Relaxed surfaces of TlBO2 (R-3)

Miller indices refer to the conventional cell with roughly a = 13.6 Å, c = 7.2 Å. A slab's termination, or an adsorbate's site, needn't be the most stable one. Unless it was free, the lattice is the bulk crystal's, which may come from another functional.

A (10-11) slab (12 B, 24 O and 12 Tl atoms), relaxed in r2SCAN:
48
Lattice="8.1146 0 0 -2.8236 7.6075 0 0 0 25.8662" pbc="T T F"
O 2.269 5.399 7.439
Tl 5.813 2.758 7.903
O 4.615 5.285 7.931
B 3.387 5.954 7.874
Tl 1.687 3.157 8.09
Tl 0.531 7.068 8.258
O 3.374 7.263 8.395
B 5.731 5.772 8.621
O -1.277 5.045 8.755
B 7.243 0.191 9.147
O -2.507 7.05 9.183
O 3.848 2.759 9.609
O 7.127 1.335 9.817
B 3.705 3.873 10.314
O 2.476 4.556 10.344
O 1.236 6.575 10.693
B 2.336 5.856 10.855
O 4.747 4.438 11.056
Tl -0.554 4.573 11.186
Tl 1.2 0.957 11.368
Tl 5.173 1.323 11.527
B 4.682 5.713 11.641
O 3.445 6.365 11.552
O 5.738 6.26 12.227
O -0.09 1.859 13.639
B 0.965 2.406 14.225
O 2.202 1.755 14.315
Tl 0.474 6.797 14.339
Tl 4.447 7.163 14.498
Tl 6.201 3.546 14.681
O 0.9 3.681 14.811
B 3.311 2.263 15.011
O 4.411 1.544 15.173
O 3.171 3.564 15.522
B 1.942 4.247 15.553
O -1.48 6.785 16.05
O 1.799 5.361 16.257
B 1.228 0.321 16.719
O 0.039 1.069 16.684
O 6.924 3.075 17.111
B -0.084 2.348 17.246
O 2.273 0.856 17.471
Tl 5.116 1.051 17.609
Tl 3.96 4.963 17.776
O 1.032 2.835 17.935
B 2.261 2.166 17.992
Tl -0.165 5.362 17.963
O 3.378 2.72 18.428

A (01-12) slab (18 B, 36 O and 18 Tl atoms), relaxed in r2SCAN:
72
Lattice="8.1146 0 0 0 13.3236 0 0 0 25.7435" pbc="T T F"
Tl 5.825 0.398 7.348
O 7.536 11.876 7.43
O 0.538 0.638 7.496
B 0.548 12.56 7.572
B 1.607 1.428 7.916
O 1.773 11.959 7.885
O 2.815 0.754 8.18
O 1.509 2.728 8.151
B 2.908 12.687 8.264
O 4.003 12.078 8.72
Tl 6.939 10.213 9.039
Tl 2.926 9.725 9.065
Tl 7.7 3.532 9.335
Tl 3.66 3.176 9.375
O 6.479 1.132 9.776
B 7.568 0.572 10.277
O 7.725 12.506 10.398
O 0.998 10.583 10.584
O 0.533 1.36 10.718
B 0.846 11.896 10.68
O 2.326 5.067 10.931
B 1.799 0.834 11.022
Tl 0.535 7.07 11.019
O 1.886 12.756 11.049
O 3.329 7.224 11.055
Tl 4.679 12.899 11.082
B 3.388 5.826 11.167
O 2.855 1.597 11.262
B 4.378 8.08 11.408
O 4.247 9.401 11.424
O 4.625 5.296 11.561
O 5.589 7.461 11.758
B 5.735 6.078 11.913
O 6.852 5.527 12.376
Tl 5.763 3.061 12.779
Tl 1.645 3.461 12.821
Tl 6.47 9.862 12.923
Tl 2.351 10.263 12.965
O 1.263 7.797 13.368
B 2.379 7.246 13.83
O 2.526 5.863 13.986
O 3.49 8.028 14.182
O 3.867 3.922 14.319
B 3.737 5.243 14.336
O 5.26 11.726 14.482
B 4.726 7.498 14.576
Tl 3.436 0.425 14.662
O 6.229 0.567 14.694
O 4.786 6.1 14.689
Tl 7.58 6.253 14.724
B 6.316 12.489 14.721
O 5.788 8.256 14.812
O 7.582 11.964 15.025
B 7.268 1.427 15.064
O 7.116 2.74 15.16
O 0.389 0.817 15.345
B 0.547 12.751 15.467
O 1.636 12.191 15.967
Tl 0.415 9.792 16.408
Tl 4.455 10.147 16.368
Tl 1.176 3.111 16.705
Tl 5.189 3.599 16.678
O 4.111 1.245 17.024
B 5.206 0.637 17.479
O 6.605 10.596 17.593
O 5.299 12.57 17.563
B 6.508 11.896 17.827
O 6.342 1.365 17.858
B 7.567 0.764 18.172
O 7.577 12.686 18.247
O 0.579 1.448 18.314
Tl 2.289 12.926 18.396
